Relaxed structures from a DFT study of rutile TiO2; (111) film clamped to the lattice of RuO2

They can include metastable forms, forms that only their symmetry keeps from distorting, and reference structures, such as a clean host or a free molecule. Many lattices were held, and may come from another functional. Learned potentials proposed many of the starting structures, and made any amorphous part.

A crystal, started in the rutile structure (TiO2), relaxed in PBEsol while clamped as a (111) film:
{"group": "Cm", "cell": {"a": 13.531, "b": 6.316, "c": 6.52, "beta": 118.55}, "sites": [["O", "2a", 0.24, 0.5, 0.4347], ["O", "2a", 0.2403, 0, 0.5479], ["O", "2a", 0.2406, 0, 0.9394], ["O", "2a", 0.2411, 0.5, 0.0446], ["O", "2a", 0.4891, 0.5, 0.6875], ["O", "2a", 0.4895, 0, 0.7932], ["O", "2a", 0.4898, 0, 0.1851], ["O", "2a", 0.4902, 0.5, 0.2969], ["O", "4b", 0.1151, 0.3044, 0.6148], ["O", "4b", 0.1151, 0.1956, 0.1175], ["O", "4b", 0.3651, 0.3046, 0.8659], ["O", "4b", 0.3651, 0.1953, 0.3664], ["Ti", "2a", 0.115, 0.5, 0.091], ["Ti", "2a", 0.1151, 0, 0.6412], ["Ti", "2a", 0.2401, 0, 0.2606], ["Ti", "2a", 0.2402, 0.5, 0.7219], ["Ti", "2a", 0.3652, 0.5, 0.3637], ["Ti", "2a", 0.3652, 0, 0.8689], ["Ti", "2a", 0.4901, 0.5, 0.007], ["Ti", "2a", 0.4901, 0, 0.4753]]}

A crystal, started in the rutile structure (TiO2), relaxed in r2SCAN+rVV10 while clamped as a (111) film:
{"group": "C2/m", "cell": {"a": 13.549, "b": 6.316, "c": 6.505, "beta": 118.28}, "sites": [["O", "4i", 0.0003, 0.5, 0.3039], ["O", "4i", 0.0003, 0, 0.8039], ["O", "4i", 0.2496, 0, 0.4474], ["O", "4i", 0.2497, 0.5, 0.9429], ["O", "8j", 0.125, 0.3045, 0.1238], ["O", "8j", 0.125, 0.1956, 0.6261], ["Ti", "2b", 0, 0.5, 0], ["Ti", "2c", 0, 0, 0.5], ["Ti", "4i", 0.1246, 0.5, 0.6088], ["Ti", "4i", 0.1248, 0, 0.1405], ["Ti", "4i", 0.2499, 0, 0.7713]]}

A crystal, started in the rutile structure (TiO2), relaxed in LDA while clamped as a (111) film:
{"group": "Cm", "cell": {"a": 13.413, "b": 6.265, "c": 6.451, "beta": 118.28}, "sites": [["O", "2a", 0.2395, 0.5, 0.4348], ["O", "2a", 0.2402, 0, 0.5473], ["O", "2a", 0.2404, 0, 0.9398], ["O", "2a", 0.2413, 0.5, 0.044], ["O", "2a", 0.4889, 0.5, 0.688], ["O", "2a", 0.4898, 0, 0.7927], ["O", "2a", 0.49, 0, 0.1855], ["O", "2a", 0.4907, 0.5, 0.2971], ["O", "4b", 0.1151, 0.3042, 0.6153], ["O", "4b", 0.1151, 0.1958, 0.117], ["O", "4b", 0.3651, 0.3044, 0.866], ["O", "4b", 0.3651, 0.1956, 0.3663], ["Ti", "2a", 0.115, 0.5, 0.0961], ["Ti", "2a", 0.1152, 0, 0.6362], ["Ti", "2a", 0.2401, 0, 0.2555], ["Ti", "2a", 0.2401, 0.5, 0.7269], ["Ti", "2a", 0.3652, 0.5, 0.3648], ["Ti", "2a", 0.3652, 0, 0.8678], ["Ti", "2a", 0.4901, 0.5, 0.0035], ["Ti", "2a", 0.4901, 0, 0.4788]]}
